Relaxed point defects in InS (Pnnm)

Each is one defect in a periodic cell, named by the atoms that it adds and removes. Nearby atoms may have rearranged, and its site needn't be the most stable one. Unless it was free, the lattice is the bulk crystal's, which may come from another functional.

N in place of one S atom (In24NS23, charge +3), relaxed in HSE06:
48
Lattice="9.4056 0 3.9635 4.7028 10.6599 0 0 0 11.8906" pbc="T T T"
In 0.577 1.282 0.013
In 2.708 4.159 1.869
In 6.716 6.673 1.907
S 2.142 1.712 1.964
S 7.44 9.052 1.972
In 9.375 9.551 3.523
In 5.275 1.551 3.845
In 0.63 1.195 3.922
S 9.215 3.718 3.939
S 4.304 3.844 3.88
In 13.51 9.407 4.067
S 5.6 7.34 4.221
N 9.013 7.84 4.825
S 7.577 8.161 5.392
In 10.673 6.622 5.834
S 2.15 1.466 5.937
S 6.839 1.579 5.856
In 2.756 3.901 5.88
In 7.764 3.85 5.972
S 11.913 8.847 5.965
In 6.146 6.035 6.372
S 4.39 3.654 7.818
In 5.354 1.363 7.876
In 13.425 9.394 7.9
S 9.254 3.594 7.958
S 9.389 6.955 7.984
S 4.739 7.144 8.142
In 9.329 9.396 8.381
S 11.824 8.852 9.809
S 2.09 1.612 9.891
S 6.848 1.716 9.907
In 2.938 3.925 9.896
In 7.634 4.077 9.873
In 10.994 6.413 9.851
S 7.31 9.017 9.88
In 6.517 6.648 10.026
S 9.255 3.697 11.797
In 8.832 9.482 11.84
In 9.956 1.307 11.867
In 5.269 1.38 11.873
S 4.401 3.731 11.894
S 9.67 7.062 11.905
In 13.218 9.558 11.887
S 4.994 7.067 11.994
In 11.633 6.533 13.388
S 6.894 1.781 13.801
In 7.749 4.11 13.794
S 11.764 8.935 14.058

N in place of one S atom (In24NS23, charge +2, atomic moments summing to 0.6 μB), relaxed in HSE06:
48
Lattice="9.4056 0 3.9635 4.7028 10.6599 0 0 0 11.8906" pbc="T T T"
S 7.381 8.976 1.944
S 2.026 1.689 2.038
In 3.001 4.027 1.991
In 6.368 6.669 1.968
S 4.848 7.076 3.931
In 13.347 9.258 3.95
In 8.475 9.935 3.946
In 5.462 1.454 3.974
S 4.476 3.718 4.001
S 9.248 4.604 3.961
N 9.983 6.057 3.965
S 11.752 8.898 5.849
S 2.003 1.629 5.914
S 7.028 1.763 5.909
In 2.853 3.986 5.949
In 11.081 6.464 5.921
S 7.346 8.959 5.908
In 6.295 6.677 5.952
In 7.555 4.219 6.076
In 5.394 1.269 7.895
In 9.762 1.287 7.932
S 4.499 3.607 7.856
S 9.171 3.711 7.921
S 9.6 6.981 7.916
In 8.904 9.391 7.901
In 13.291 9.393 7.881
S 4.896 7.051 8.002
S 2.087 1.694 9.92
S 6.923 1.7 9.894
In 3.085 4.022 9.902
In 7.64 4.11 9.903
In 11.12 6.521 9.918
In 6.534 6.664 9.909
S 11.847 8.932 9.929
S 7.411 9.007 9.94
S 9.217 3.654 11.839
S 4.905 6.973 11.85
In 0.967 0.749 11.9
In 9.912 1.233 11.914
In 5.478 1.254 11.942
S 4.547 3.577 11.926
In 9.047 9.344 11.892
In 13.371 9.373 11.933
S 9.634 6.926 11.958
In 7.645 4.22 13.7
In 11.159 6.457 13.934
S 11.765 8.914 13.929
S 7.053 1.787 13.954

N in place of one S atom (In24NS23, charge +1), loosely relaxed in HSE06:
48
Lattice="9.4056 0 3.9635 4.7028 10.6599 0 0 0 11.8906" pbc="T T T"
In 6.402 6.545 1.897
S 2.132 1.626 1.97
In 2.992 3.966 1.979
S 7.314 8.867 2.011
S 4.841 6.935 3.888
In 8.884 9.237 3.935
In 5.252 1.184 3.963
In 9.969 1.347 3.954
In 0.635 1.353 3.975
S 4.456 3.601 3.986
S 9.119 3.745 3.979
N 10.419 7.666 4.26
In 4.698 9.342 4.374
S 11.496 8.693 5.263
S 7.212 8.827 5.83
In 7.528 3.945 5.943
In 6.322 6.441 5.945
S 6.812 1.565 5.962
S 2.171 1.68 5.97
In 2.901 4.071 5.962
In 10.919 6.318 5.993
In 0.597 1.306 7.932
S 9.107 3.649 7.905
S 4.896 7.004 7.937
In 4.165 9.417 7.896
In 8.751 9.39 7.905
In 5.247 1.272 7.952
S 4.426 3.655 7.952
S 9.589 7.019 7.996
S 12.087 8.971 9.84
S 6.821 1.666 9.915
S 2.112 1.753 9.928
In 2.896 4.147 9.949
In 7.59 4.05 9.925
In 6.47 6.601 9.89
S 7.255 8.982 9.918
In 11.188 6.628 10.01
S 4.899 7.068 11.834
In 5.299 1.253 11.912
S 4.481 3.645 11.886
S 9.165 3.666 11.873
In 8.834 9.367 11.897
S 9.744 7.048 12.054
In 7.605 4.055 13.834
S 11.989 9.12 13.751
S 6.837 1.694 13.906
In 11.285 6.781 14.217
In 13.494 9.475 15.726

N in place of one S atom (In24NS23, atomic moments summing to 0.6 μB), relaxed in HSE06:
48
Lattice="9.4056 0 3.9635 4.7028 10.6599 0 0 0 11.8906" pbc="T T T"
S 2.105 1.682 1.977
In 2.889 4.072 1.959
In 6.427 6.598 1.966
S 7.384 8.907 2.034
In 5.253 1.208 3.947
S 4.416 3.601 3.931
S 9.135 3.753 3.949
In 9.038 9.192 3.948
In 13.502 9.458 3.947
In 0.573 1.248 3.963
In 9.961 1.346 3.963
S 4.914 7.01 3.965
N 10.122 7.305 3.964
In 11.084 6.599 5.799
S 6.811 1.689 5.933
In 2.906 4.037 5.925
In 7.585 4.058 5.948
S 7.394 8.897 5.864
S 11.956 8.979 5.906
S 2.111 1.658 5.953
In 6.431 6.593 5.959
In 5.276 1.277 7.925
S 9.145 3.628 7.906
S 4.431 3.651 7.919
S 4.93 7.036 7.938
S 9.66 6.999 7.892
In 8.847 9.374 7.904
In 13.49 9.378 7.907
S 2.1 1.714 9.913
S 6.819 1.689 9.912
In 2.898 4.098 9.903
In 7.618 4.066 9.889
In 6.48 6.615 9.911
In 11.165 6.578 9.911
S 7.291 8.982 9.887
S 11.942 8.965 9.888
In 5.271 1.28 11.892
In 9.967 1.277 11.896
S 4.443 3.654 11.873
S 9.143 3.652 11.873
S 9.665 7.012 11.932
S 4.938 7.075 11.884
In 8.835 9.381 11.884
In 13.483 9.403 11.874
In 7.586 4.066 13.839
S 6.828 1.691 13.873
S 11.962 9.005 13.869
In 11.109 6.626 14.016

N in place of one S atom (In24NS23, charge -1), loosely relaxed in HSE06:
48
Lattice="9.4056 0 3.9635 4.7028 10.6599 0 0 0 11.8906" pbc="T T T"
In 0.571 1.275 0.006
S 2.122 1.703 1.977
In 2.866 4.126 1.965
In 6.514 6.624 1.983
S 7.368 8.96 2.019
S 4.421 3.599 3.924
S 9.146 3.66 3.949
In 9.096 9.108 3.95
In 0.607 1.24 3.964
In 5.22 1.176 3.954
S 4.984 7.004 3.978
N 9.857 7.15 3.967
In 13.489 9.401 3.953
In 10.963 6.614 5.682
S 6.794 1.704 5.944
In 2.934 4.061 5.922
In 7.617 4.058 5.938
In 6.545 6.628 5.944
S 7.384 8.965 5.879
S 11.987 8.957 5.938
S 2.127 1.681 5.963
In 0.575 1.262 7.939
In 5.271 1.286 7.934
S 9.156 3.616 7.916
S 4.419 3.657 7.938
S 4.989 7.023 7.913
S 9.659 7.01 7.903
In 8.847 9.381 7.907
In 13.528 9.362 7.903
S 2.113 1.707 9.919
S 6.825 1.69 9.916
In 2.855 4.127 9.916
In 7.626 4.064 9.895
In 6.497 6.618 9.912
In 11.164 6.59 9.911
S 7.286 8.995 9.887
S 11.981 8.964 9.89
In 5.263 1.287 11.894
S 9.15 3.637 11.878
S 4.426 3.651 11.878
S 4.98 7.04 11.901
S 9.661 7.019 11.924
In 8.83 9.384 11.887
In 13.51 9.375 11.89
S 6.81 1.692 13.877
In 7.6 4.057 13.86
S 11.988 8.954 13.856
In 10.957 6.611 14.139
